Relaxed structures from a DFT study of Ti on Hf's site next to interstitial H in HfZrO4 (Pc); polar orthorhombic phase, Hf and Zr in alternate (001) planes

They can include metastable forms, forms that only their symmetry keeps from distorting, and reference structures, such as a clean host or a free molecule. Many lattices were held, and may come from another functional. Learned potentials proposed many of the starting structures, and made any amorphous part.

A supercell with the defect (1 H, 15 Hf, 64 O, 1 Ti and 16 Zr atoms, charge +1), relaxed in r2SCAN:
97
Lattice="10.5309 0 -0.0159 -0.0154 5.0511 10.1562 5.2654 -10.1022 -0.008" pbc="T T T"
Hf 8.076 -6.229 -0.001
Hf 13.338 -6.22 -0.018
Hf 10.698 -3.891 -0.003
Hf 8.072 -1.178 -0.003
O 11.945 -5.246 1.248
O 1.405 -0.216 1.228
O 4.042 0.184 1.241
O 6.676 -5.244 1.253
O 4.047 -4.858 1.253
O 9.315 -4.87 1.287
O 6.677 -0.19 1.253
O 9.316 0.193 1.261
O 5.962 -7.95 1.835
O 11.199 -7.943 1.816
O 8.585 -7.228 1.812
O 13.856 -7.213 1.803
O 5.943 -2.891 1.811
O 11.21 -2.888 1.809
O 3.318 -2.156 1.805
O 8.582 -2.162 1.818
Zr 2.476 1.139 2.426
Zr 5.115 -6.227 2.531
Zr 7.728 -3.877 2.53
Zr 13.001 -3.869 2.507
Zr 5.109 -1.191 2.54
Zr 10.365 -1.182 2.536
Zr 7.732 1.186 2.524
Zr 10.358 -6.252 2.564
O 6.538 -5.274 3.824
O 11.756 -5.223 3.803
O 3.876 -4.853 3.813
O 6.476 -0.174 3.813
O 1.219 -0.099 3.808
O 9.097 0.195 3.824
O 3.826 0.251 3.818
O 9.101 -4.853 3.863
O 12.426 -7.881 4.343
O 7.165 -2.855 4.347
O 12.433 -2.831 4.333
O 9.752 -7.181 4.439
O 15.114 -7.241 4.354
O 4.545 -2.172 4.369
O 9.809 -2.172 4.366
O 7.265 -7.833 4.483
H 2.756 1.759 4.822
Hf 13.351 -6.211 5.061
Ti 8.156 -6.026 5.134
Hf 5.454 -3.888 5.062
Hf 10.726 -3.854 5.059
Hf 2.807 -1.167 5.077
Hf 8.051 -1.177 5.071
Hf 5.456 1.197 5.08
Hf 10.636 1.152 5.102
O 6.757 -5.244 6.285
O 11.959 -5.231 6.318
O 9.304 -4.854 6.305
O 14.61 -4.874 6.324
O 6.673 -0.179 6.332
O 11.952 -0.172 6.315
O 4.04 0.218 6.328
O 9.305 0.18 6.344
O 3.284 2.932 6.831
O 5.941 -2.901 6.889
O 11.208 -2.892 6.884
O 3.307 -2.159 6.883
O 8.571 -2.16 6.889
O 11.185 2.14 6.91
O 5.944 2.161 6.9
O 8.573 2.877 6.872
Zr 15.634 -6.255 7.606
Zr 10.361 -6.239 7.587
Zr 7.731 -3.854 7.621
Zr 13.008 -3.871 7.609
Zr 5.09 -1.18 7.604
Zr 10.37 -1.19 7.621
Zr 2.466 1.212 7.628
Zr 7.728 1.184 7.629
O 6.477 -5.236 8.865
O 11.746 -5.249 8.874
O 9.121 -4.866 8.869
O 14.376 -4.868 8.884
O 6.478 -0.201 8.889
O 11.748 -0.188 8.882
O 3.845 0.184 8.886
O 9.113 0.186 8.905
O 12.427 -2.866 9.434
O 4.528 -2.193 9.434
O 9.792 -2.196 9.432
O 1.886 2.187 9.448
O 4.513 2.84 9.4
O 9.788 2.855 9.435
O 7.165 -2.878 9.467
O 7.158 2.182 9.451
Hf 5.407 -3.885 10.139
Hf 10.699 -3.884 10.13
Hf 5.421 1.161 10.14
Hf 2.799 3.865 10.128

A supercell with the defect (1 H, 15 Hf, 64 O, 1 Ti and 16 Zr atoms, charge +1), relaxed in HSE06:
97
Lattice="10.5309 0 -0.0159 -0.0154 5.0511 10.1562 5.2654 -10.1022 -0.008" pbc="T T T"
Hf 5.42 -8.93 -0.009
Hf 10.713 -8.928 -0.013
Hf 8.073 -6.234 0.012
Hf 13.336 -6.223 -0.008
Hf 5.435 -3.885 -0.006
Hf 10.697 -3.889 0.01
Hf 8.069 -1.184 0.012
O 1.417 -0.203 1.229
O 6.687 -5.232 1.257
O 11.958 -5.23 1.252
O 4.058 -4.868 1.26
O 9.325 -4.881 1.302
O 6.687 -0.175 1.26
O 4.049 0.176 1.251
O 9.326 0.181 1.269
O 5.975 -7.932 1.821
O 11.212 -7.924 1.804
O 8.596 -7.246 1.798
O 13.865 -7.229 1.788
O 5.955 -2.872 1.795
O 11.221 -2.869 1.794
O 3.329 -2.172 1.789
O 8.591 -2.178 1.807
Zr 2.473 1.138 2.431
Zr 5.109 -6.226 2.539
Zr 7.72 -3.877 2.544
Zr 12.994 -3.865 2.518
Zr 5.104 -1.193 2.548
Zr 10.359 -1.185 2.545
Zr 7.729 1.191 2.536
Zr 10.352 -6.257 2.579
O 6.498 -5.243 3.814
O 11.735 -5.207 3.805
O 3.849 -4.866 3.817
O 6.459 -0.162 3.815
O 1.199 -0.083 3.805
O 3.807 0.236 3.82
O 9.082 0.183 3.829
O 9.074 -4.875 3.88
O 12.425 -7.873 4.33
O 15.109 -7.253 4.337
O 7.154 -2.84 4.333
O 12.422 -2.817 4.317
O 4.535 -2.184 4.349
O 9.799 -2.186 4.348
O 9.761 -7.198 4.42
O 7.27 -7.819 4.471
H 2.755 1.769 4.807
Hf 13.352 -6.217 5.074
Hf 5.451 -3.881 5.069
Hf 10.728 -3.846 5.07
Hf 2.809 -1.172 5.087
Hf 8.051 -1.181 5.08
Hf 5.459 1.202 5.09
Hf 10.635 1.157 5.112
Ti 8.168 -6.032 5.169
O 6.791 -5.227 6.279
O 11.98 -5.216 6.327
O 9.329 -4.874 6.316
O 14.633 -4.893 6.333
O 6.691 -0.168 6.341
O 11.969 -0.157 6.32
O 4.057 0.204 6.335
O 9.322 0.168 6.354
O 3.301 2.919 6.811
O 5.957 -2.884 6.878
O 11.224 -2.873 6.871
O 3.324 -2.178 6.867
O 8.588 -2.178 6.875
O 0.67 2.158 6.913
O 5.959 2.177 6.89
O 8.587 2.857 6.862
Zr 15.626 -6.266 7.622
Zr 10.365 -6.243 7.604
Zr 13.008 -3.867 7.622
Zr 7.73 -3.847 7.633
Zr 5.089 -1.183 7.613
Zr 10.368 -1.194 7.634
Zr 2.463 1.214 7.635
Zr 7.727 1.183 7.642
O 6.458 -5.222 8.861
O 11.73 -5.234 8.879
O 9.105 -4.88 8.874
O 14.358 -4.881 8.891
O 6.463 -0.188 8.892
O 11.734 -0.174 8.883
O 3.83 0.172 8.888
O 9.099 0.173 8.913
O 12.415 -2.852 9.418
O 4.517 -2.205 9.417
O 9.782 -2.208 9.416
O 1.874 2.201 9.427
O 7.146 2.195 9.433
O 4.502 2.828 9.384
O 9.776 2.842 9.422
O 7.155 -2.865 9.451
Hf 2.797 3.859 10.136

A supercell with the defect (1 H, 15 Hf, 64 O, 1 Ti and 16 Zr atoms, charge +1), relaxed in PBEsol:
97
Lattice="10.5309 0 -0.0159 -0.0154 5.0511 10.1562 5.2654 -10.1022 -0.008" pbc="T T T"
Hf 8.076 -6.231 -0.001
Hf 13.337 -6.22 -0.018
Hf 10.699 -3.891 -0.004
Hf 8.073 -1.179 -0.004
O 1.403 -0.216 1.235
O 6.676 -5.243 1.261
O 11.944 -5.245 1.257
O 4.047 -4.859 1.261
O 9.315 -4.872 1.297
O 6.676 -0.189 1.261
O 4.041 0.183 1.25
O 9.315 0.192 1.268
O 5.967 -7.945 1.832
O 11.204 -7.938 1.813
O 8.59 -7.233 1.809
O 13.861 -7.217 1.801
O 5.948 -2.886 1.807
O 11.214 -2.883 1.805
O 3.322 -2.16 1.802
O 8.586 -2.166 1.814
Zr 2.472 1.137 2.427
Zr 5.111 -6.225 2.53
Zr 7.725 -3.877 2.528
Zr 12.996 -3.87 2.507
Zr 5.107 -1.19 2.539
Zr 10.362 -1.181 2.535
Zr 7.729 1.184 2.524
Zr 10.354 -6.253 2.565
O 6.538 -5.276 3.829
O 11.754 -5.224 3.808
O 3.874 -4.852 3.816
O 6.474 -0.175 3.817
O 1.217 -0.1 3.811
O 9.095 0.196 3.828
O 3.823 0.255 3.825
O 9.098 -4.853 3.867
O 12.426 -7.883 4.338
O 15.114 -7.238 4.348
O 7.164 -2.857 4.34
O 12.433 -2.834 4.327
O 9.748 -7.18 4.436
O 4.545 -2.169 4.363
O 9.808 -2.17 4.358
O 7.267 -7.836 4.476
H 2.782 1.755 4.81
Hf 13.352 -6.21 5.061
Ti 8.153 -6.025 5.129
Hf 5.455 -3.888 5.061
Hf 10.726 -3.854 5.059
Hf 2.808 -1.168 5.077
Hf 8.052 -1.177 5.07
Hf 5.458 1.197 5.081
Hf 10.639 1.154 5.102
O 6.754 -5.245 6.293
O 11.957 -5.23 6.326
O 9.301 -4.855 6.312
O 14.608 -4.874 6.331
O 6.674 -0.177 6.34
O 11.953 -0.17 6.324
O 4.042 0.215 6.336
O 9.306 0.179 6.352
O 3.287 2.927 6.823
O 5.946 -2.896 6.885
O 11.212 -2.887 6.88
O 3.311 -2.163 6.88
O 8.575 -2.164 6.886
O 11.188 2.145 6.908
O 5.949 2.166 6.898
O 8.577 2.874 6.869
Zr 15.63 -6.253 7.605
Zr 10.356 -6.237 7.585
Zr 7.727 -3.856 7.618
Zr 13.003 -3.872 7.608
Zr 5.088 -1.179 7.604
Zr 10.368 -1.188 7.62
Zr 2.464 1.212 7.624
Zr 7.727 1.183 7.628
O 6.473 -5.236 8.868
O 11.742 -5.25 8.877
O 9.118 -4.866 8.873
O 14.373 -4.867 8.887
O 6.476 -0.202 8.893
O 11.746 -0.189 8.886
O 3.842 0.184 8.89
O 9.11 0.186 8.909
O 12.426 -2.868 9.429
O 4.527 -2.191 9.428
O 9.792 -2.194 9.425
O 1.886 2.184 9.443
O 7.158 2.18 9.445
O 4.512 2.841 9.393
O 9.788 2.857 9.429
O 7.165 -2.879 9.46
Hf 5.408 -3.884 10.139
Hf 10.699 -3.884 10.13
Hf 5.42 1.161 10.138
Hf 2.799 3.864 10.127

A supercell with the defect (1 H, 15 Hf, 64 O, 1 Ti and 16 Zr atoms, charge +1), relaxed in RPBE:
97
Lattice="10.5309 0 -0.0159 -0.0154 5.0511 10.1562 5.2654 -10.1022 -0.008" pbc="T T T"
Hf 8.077 -6.23 -0.013
Hf 10.699 -3.892 -0.014
O 11.928 -5.263 1.247
O 4.033 -4.847 1.249
O 1.39 -0.231 1.227
O 6.662 -0.206 1.249
O 4.03 0.193 1.235
O 6.662 -5.258 1.252
O 9.301 -4.859 1.28
O 9.301 0.204 1.255
O 11.188 -7.956 1.836
O 8.574 -7.217 1.83
O 13.847 -7.202 1.825
O 5.931 -2.905 1.834
O 11.198 -2.901 1.831
O 8.572 -2.15 1.837
O 3.306 -2.144 1.827
O 5.95 -7.962 1.855
Zr 2.472 1.138 2.417
Zr 5.112 -6.225 2.522
Zr 10.355 -6.247 2.55
Zr 7.726 -3.88 2.515
Zr 12.997 -3.874 2.495
Zr 5.105 -1.188 2.53
Zr 10.363 -1.178 2.525
Zr 7.727 1.181 2.511
O 6.564 -5.3 3.822
O 11.769 -5.242 3.794
O 3.891 -4.837 3.801
O 9.117 -4.835 3.845
O 6.487 -0.19 3.804
O 1.234 -0.115 3.802
O 9.108 0.212 3.812
O 3.838 0.269 3.808
O 12.456 -2.858 4.348
O 12.443 -7.903 4.357
O 15.131 -7.218 4.37
O 7.186 -2.879 4.362
O 4.566 -2.148 4.387
O 9.831 -2.145 4.383
O 7.274 -7.847 4.488
O 9.758 -7.158 4.456
H 2.773 1.742 4.823
Hf 13.351 -6.208 5.05
Hf 10.726 -3.856 5.048
Ti 8.149 -6.021 5.108
Hf 5.456 -3.89 5.053
Hf 2.806 -1.167 5.067
Hf 8.051 -1.175 5.061
Hf 5.456 1.197 5.069
Hf 10.637 1.152 5.091
O 6.731 -5.263 6.286
O 11.938 -5.245 6.313
O 14.589 -4.857 6.318
O 9.28 -4.837 6.297
O 6.656 -0.191 6.328
O 11.935 -0.185 6.314
O 4.022 0.231 6.323
O 9.288 0.194 6.339
O 5.928 -2.913 6.908
O 11.194 -2.905 6.902
O 3.293 -2.147 6.904
O 8.557 -2.146 6.911
O 5.932 2.149 6.92
O 11.173 2.129 6.929
O 3.272 2.94 6.853
O 8.56 2.892 6.894
Zr 10.351 -6.235 7.57
Zr 15.632 -6.248 7.589
Zr 7.724 -3.86 7.607
Zr 13.002 -3.878 7.595
Zr 5.086 -1.176 7.592
Zr 10.366 -1.185 7.608
Zr 2.463 1.21 7.618
Zr 7.725 1.181 7.619
O 6.488 -5.254 8.857
O 11.757 -5.268 8.862
O 9.133 -4.85 8.856
O 14.388 -4.853 8.871
O 6.489 -0.219 8.88
O 11.758 -0.206 8.873
O 3.856 0.198 8.876
O 9.123 0.2 8.893
O 4.548 -2.171 9.45
O 9.814 -2.174 9.446
O 4.535 2.863 9.416
O 9.81 2.878 9.448
O 7.186 -2.903 9.483
O 12.449 -2.892 9.45
O 1.909 2.161 9.468
O 7.18 2.157 9.469
Hf 5.408 -3.886 10.129
Hf 10.7 -3.888 10.118
Hf 13.323 -1.169 10.128
Hf 5.42 1.159 10.13
Hf 2.8 3.867 10.117
Hf 8.059 3.874 10.14
